Relaxed structures: Pm-3n Mo3Ga(100) on P4/nmm Ba2OTe(001)

1 cell of Mo3Ga(100) on 1 of Ba2OTe(001), with [001] along [100]; the film is strained by +2.2% and +2.2% in the plane and −0.8% along its normal. The learned potential PET-MAD placed the film on the substrate, for up to three pairs of terminations. DFT then relaxed up to 6 Å on each side of the interface, with the rest of the substrate held and the rest of the film rigid, and the same atoms of each slab alone.

The interface (8 Ba, 5 Ga, 15 Mo, 4 O and 4 Te atoms), relaxed in r2SCAN+rVV10:
36
Lattice="5.0417 0 0 0 5.0417 0 0 0 43.2" pbc="T T F"
Ba 0.003 2.524 6.735
Te 2.523 0.003 7.057
O 0.005 2.526 9.115
Ba 5.036 0 10.021
Ba 2.514 2.521 10.017
O 2.521 0 10.898
Te 0 2.521 12.982
Ba 2.521 0 13.336
Ba 0 2.521 16.651
Te 2.521 0 17.005
O 0 2.521 19.09
Ba 2.522 2.519 19.941
Ba 0.003 5.041 19.957
O 2.525 5.038 20.768
Te 0.004 2.518 23.05
Ba 2.526 5.038 23.275
Ga 0.007 0.002 25.772
Mo 1.304 2.52 25.773
Mo 3.754 2.52 25.772
Mo 2.529 5.022 26.767
Mo 0.008 1.265 28.134
Mo 0.008 3.766 28.13
Ga 2.529 2.519 28.163
Mo 2.529 0.002 29.256
Mo 1.264 2.513 30.549
Mo 3.792 2.514 30.549
Ga 0.009 5.034 30.549
Mo 2.529 0 31.749
Mo 0.008 1.258 32.97
Ga 2.53 2.509 32.953
Mo 0.008 3.761 32.989
Mo 2.531 5.025 34.271
Mo 1.267 2.525 35.328
Mo 3.796 2.524 35.325
Ga 0.009 5.026 35.474
Mo 2.536 4.492 36.535

The strained slab of Pm-3n Mo3Ga(100) alone (5 Ga and 15 Mo atoms), relaxed in r2SCAN+rVV10:
20
Lattice="5.0417 0 0 0 5.0417 0 0 0 24" pbc="T T F"
Ga 0.008 5.032 6.524
Mo 1.201 2.509 6.809
Mo 3.856 2.508 6.809
Mo 2.529 4.99 7.676
Mo 0.007 1.245 9.054
Ga 2.528 2.523 9.094
Mo 0.007 3.776 9.051
Mo 2.529 0.013 10.22
Mo 1.264 2.511 11.476
Mo 3.792 2.512 11.476
Ga 0.009 5.032 11.476
Mo 2.529 5.04 12.675
Mo 0.008 1.256 13.896
Ga 2.53 2.507 13.879
Mo 0.008 3.759 13.915
Mo 2.53 5.023 15.197
Mo 1.267 2.524 16.255
Mo 3.796 2.522 16.252
Ga 0.008 5.024 16.401
Mo 2.536 4.49 17.462

The interface (8 Ba, 5 Ga, 15 Mo, 4 O and 4 Te atoms), relaxed in r2SCAN+rVV10:
36
Lattice="5.0417 0 0 0 5.0417 0 0 0 43.2" pbc="T T F"
Ba 0.003 2.524 6.713
Te 2.523 0.003 7.035
O 0.005 2.526 9.093
Ba 5.036 0 9.999
Ba 2.514 2.521 9.995
O 2.521 0 10.876
Te 0 2.521 12.96
Ba 2.521 0 13.315
Ba 0 2.521 16.629
Te 2.521 0 16.983
O 0 2.521 19.068
Ba 5.036 0.003 19.948
Ba 2.519 2.525 19.948
O 2.517 0.006 20.844
Te 5.034 2.53 22.794
Ba 2.503 0.009 23.346
Mo 5.028 2.538 25.585
Ga 0.561 0.018 26.588
Mo 3.069 1.267 26.841
Mo 3.069 3.813 26.842
Mo 0.524 2.54 27.938
Mo 1.769 0.019 29.155
Mo 4.311 0.019 29.152
Ga 3.051 2.54 29.209
Mo 0.521 2.541 30.378
Ga 0.554 0.02 31.602
Mo 3.076 1.276 31.604
Mo 3.074 3.806 31.602
Mo 0.556 2.542 32.847
Ga 3.076 2.542 33.941
Mo 1.809 0.022 34.039
Mo 4.343 0.021 34.041
Mo 0.557 2.541 35.358
Mo 3.085 1.258 36.192
Mo 3.08 3.826 36.19
Ga 0.56 0.021 36.535

The strained slab of Pm-3n Mo3Ga(100) alone (5 Ga and 15 Mo atoms), relaxed in r2SCAN+rVV10:
20
Lattice="5.0417 0 0 0 5.0417 0 0 0 24" pbc="T T F"
Mo 0.163 2.543 6.582
Ga 0.572 0.023 7.513
Mo 3.07 1.27 7.732
Mo 3.07 3.816 7.732
Mo 0.505 2.544 8.847
Mo 1.78 0.023 10.075
Mo 4.305 0.023 10.066
Ga 3.045 2.543 10.11
Mo 0.525 2.543 11.326
Ga 0.537 0.022 12.517
Mo 3.059 1.279 12.52
Mo 3.057 3.809 12.517
Mo 0.539 2.545 13.762
Ga 3.059 2.545 14.856
Mo 1.792 0.025 14.955
Mo 4.326 0.024 14.957
Mo 0.54 2.544 16.274
Mo 3.068 1.261 17.108
Mo 3.063 3.829 17.106
Ga 0.543 0.023 17.451
